Relaxed crystal structures

BaCdOSe (P63mc), relaxed in r2SCAN+rVV10:
{"group": "P6_3mc", "cell": {"a": 4.292, "c": 12.53}, "sites": [["Ba", "2b", "1/3", "2/3", 0], ["Cd", "2a", 0, 0, 0.2235], ["O", "2a", 0, 0, 0.0544], ["Se", "2b", "1/3", "2/3", 0.3032]]}

Ba2ZrTiO6 (Fm-3m), relaxed in r2SCAN+rVV10:
{"group": "Fm-3m", "cell": {"a": 8.167}, "sites": [["Ba", "8c", 0.25, 0.25, 0.25], ["Ti", "4a", 0, 0, 0], ["Zr", "4b", 0.5, 0.5, 0.5], ["O", "24e", 0.2426, 0, 0]]}

Ba3ZrTi2O9 (P-3m1), relaxed in r2SCAN+rVV10:
{"group": "P-3m1", "cell": {"a": 5.725, "c": 7.021}, "sites": [["Ba", "1b", 0, 0, 0.5], ["Ba", "2d", "1/3", "2/3", 0.8281], ["Zr", "1a", 0, 0, 0], ["Ti", "2d", "1/3", "2/3", 0.3378], ["O", "3f", 0.5, 0, 0.5], ["O", "6i", 0.1719, 0.8281, 0.174]]}

Ba3HfTi2O9 (P-3m1), relaxed in r2SCAN+rVV10:
{"group": "P-3m1", "cell": {"a": 5.713, "c": 7.004}, "sites": [["Ba", "1b", 0, 0, 0.5], ["Ba", "2d", "1/3", "2/3", 0.8283], ["Hf", "1a", 0, 0, 0], ["Ti", "2d", "1/3", "2/3", 0.3369], ["O", "3f", 0.5, 0, 0.5], ["O", "6i", 0.1712, 0.8288, 0.1729]]}

Ba3Ti2SnO9 (P-3m1), relaxed in r2SCAN+rVV10:
{"group": "P-3m1", "cell": {"a": 5.695, "c": 6.977}, "sites": [["Ba", "1b", 0, 0, 0.5], ["Ba", "2d", "1/3", "2/3", 0.8305], ["Sn", "1a", 0, 0, 0], ["Ti", "2d", "1/3", "2/3", 0.3364], ["O", "3f", 0.5, 0, 0.5], ["O", "6i", 0.1706, 0.8294, 0.1723]]}

Ba3HfTi2O9 (Cm), relaxed in r2SCAN:
{"group": "Cm", "cell": {"a": 9.963, "b": 5.731, "c": 7.034, "beta": 89.81}, "sites": [["Ba", "2a", 0, 0, 0.5], ["Ba", "2a", 0.3318, 0, 0.827], ["Ba", "2a", 0.6649, 0, 0.1722], ["Hf", "2a", 0.0005, 0, -0.0006], ["Ti", "2a", 0.3363, 0, 0.3344], ["Ti", "2a", 0.6711, 0, 0.664], ["O", "2a", 0.4888, 0, 0.4955], ["O", "4b", 0.2426, 0.254, 0.5026], ["O", "2a", 0.1644, 0, 0.1732], ["O", "4b", 0.9078, 0.2566, 0.1727], ["O", "2a", 0.8233, 0, 0.8279], ["O", "4b", 0.0794, 0.2568, 0.8277]]}

Ba3HfTi2O9 (Cm), relaxed in r2SCAN+rVV10:
{"group": "Cm", "cell": {"a": 9.907, "b": 5.713, "c": 7.006, "beta": 89.94}, "sites": [["Ba", "2a", 0, 0, 0.5], ["Ba", "2a", 0.3325, 0, 0.8281], ["Ba", "2a", 0.6657, 0, 0.1718], ["Hf", "2a", 0.0003, 0, -0.0001], ["Ti", "2a", 0.3352, 0, 0.3363], ["Ti", "2a", 0.6689, 0, 0.6634], ["O", "2a", 0.4942, 0, 0.4978], ["O", "4b", 0.2462, 0.252, 0.5012], ["O", "2a", 0.1679, 0, 0.1731], ["O", "4b", 0.911, 0.2567, 0.1728], ["O", "2a", 0.8257, 0, 0.8275], ["O", "4b", 0.0823, 0.257, 0.8271]]}
